Relaxed structures from a DFT study of the aqueous cleavage of the B-F bond of [B(OH)3-F]⁻ by water (helped by HF); 3 further explicit waters

They can include metastable forms and fragments. Learned potentials proposed many of the starting structures.

The reactants' complex (1 B, 2 F, 12 H and 7 O atoms, charge -1, singlet), relaxed in B3LYP-D4 in a continuum of water:
22
pbc="F F F"
O -1.661 0.726 -2.351
B -1.254 1.062 -1.021
O -1.835 0.126 -0.1
O 0.301 1.044 -0.957
F -1.56 2.419 -0.663
O -1.117 -2.435 -0.638
F 1.295 1.455 1.254
O 1.329 -1.344 -1.291
O 2.598 -0.829 1.118
O -0.857 0.605 2.467
H -1.281 1.33 -3.003
H -1.568 0.308 0.83
H 0.703 1.275 -0.027
H -1.436 -1.523 -0.404
H -1.131 -2.929 0.196
H 0.681 0.133 -1.186
H 0.526 -1.871 -1.06
H 1.85 -1.289 -0.453
H 2.168 0.061 1.221
H 3.547 -0.649 1.053
H -0.013 0.978 2.095
H -1.284 1.345 2.923

The products' complex (1 B, 2 F, 12 H and 7 O atoms, charge -1, singlet), relaxed in B3LYP-D4 in a continuum of water:
22
pbc="F F F"
O 2.278 -1.055 0.344
B 1.498 -0.126 -0.451
O 2.217 0.834 -1.242
O 0.577 -0.838 -1.308
F -3.053 -0.519 0.421
O 0.665 0.746 0.62
F -1.196 -0.551 1.806
O 0.464 -2.72 1.674
O -0.692 2.625 -0.642
O -1.797 0.461 -1.858
H 2.877 -0.603 0.955
H 2.848 1.339 -0.712
H -2.22 -0.539 1.056
H 0.185 1.517 0.183
H -0.042 0.222 1.111
H -0.227 -2.032 1.784
H 1.191 -2.221 1.239
H 0.273 -1.656 -0.889
H -1.214 1.947 -1.148
H -1.336 3.075 -0.073
H -0.94 -0.018 -1.738
H -2.354 0.113 -1.132

An intermediate (1 B, 2 F, 12 H and 7 O atoms, charge -1, singlet), relaxed in B3LYP-D4 in a continuum of water:
22
pbc="F F F"
O -0.132 -1.196 1.49
B 1.154 -1.501 1.117
O 1.563 -1.797 -0.152
O 2.081 -1.496 2.138
F 0.043 0.919 -2.471
O -2.004 1.537 -0.659
F -0.025 -1.36 -2.246
O -0.349 1.592 1.609
O -2.028 -1.255 -0.413
O 1.643 1.89 -0.387
H -0.821 -1.266 0.773
H 0.904 -1.677 -0.876
H 2.979 -1.684 1.827
H -1.489 1.677 0.166
H -1.321 1.447 -1.354
H 0.017 -0.18 -2.386
H -0.455 2.021 2.471
H -0.291 0.627 1.784
H -2.182 -0.283 -0.473
H -1.427 -1.43 -1.17
H 1.011 1.857 0.36
H 1.127 1.558 -1.148

An intermediate (1 B, 2 F, 12 H and 7 O atoms, charge -1, singlet), relaxed in B3LYP-D4 in a continuum of water:
22
pbc="F F F"
O 2.328 -0.047 0.345
B 2.003 -0.311 -0.953
O 0.909 -1.025 -1.377
O 2.816 0.161 -1.964
F -2.556 0.042 0.362
O -0.026 2.709 -0.114
F -1.366 1.26 1.894
O 0.543 -0.703 2.25
O -0.924 -2.078 0.35
O -1.227 0.853 -1.914
H 1.667 -0.322 1.034
H 0.333 -1.427 -0.683
H -1.968 0.676 1.161
H -0.388 2.156 -0.84
H -0.413 2.297 0.683
H 0.048 -1.388 1.751
H -0.076 0.058 2.248
H 3.562 0.679 -1.628
H -1.649 -1.409 0.317
H -1.33 -2.938 0.164
H -0.493 0.207 -1.918
H -1.792 0.552 -1.17

A reactant or product on its own (1 F, 9 H and 4 O atoms, singlet), relaxed in B3LYP-D4 in a continuum of water:
14
pbc="F F F"
F -1.996 -1.308 0.167
O 0.148 -2.135 0.868
O 2.032 -0.412 0.14
O -1.88 1.331 -0.563
O 0.8 1.92 -0.528
H -1.076 -1.659 0.48
H 0.871 -1.481 0.628
H 0.18 -2.227 1.834
H 2.658 -0.209 0.852
H 1.61 0.456 -0.095
H -2.274 1.408 -1.446
H -1.96 0.38 -0.333
H -0.17 1.73 -0.588
H 1.057 2.206 -1.418
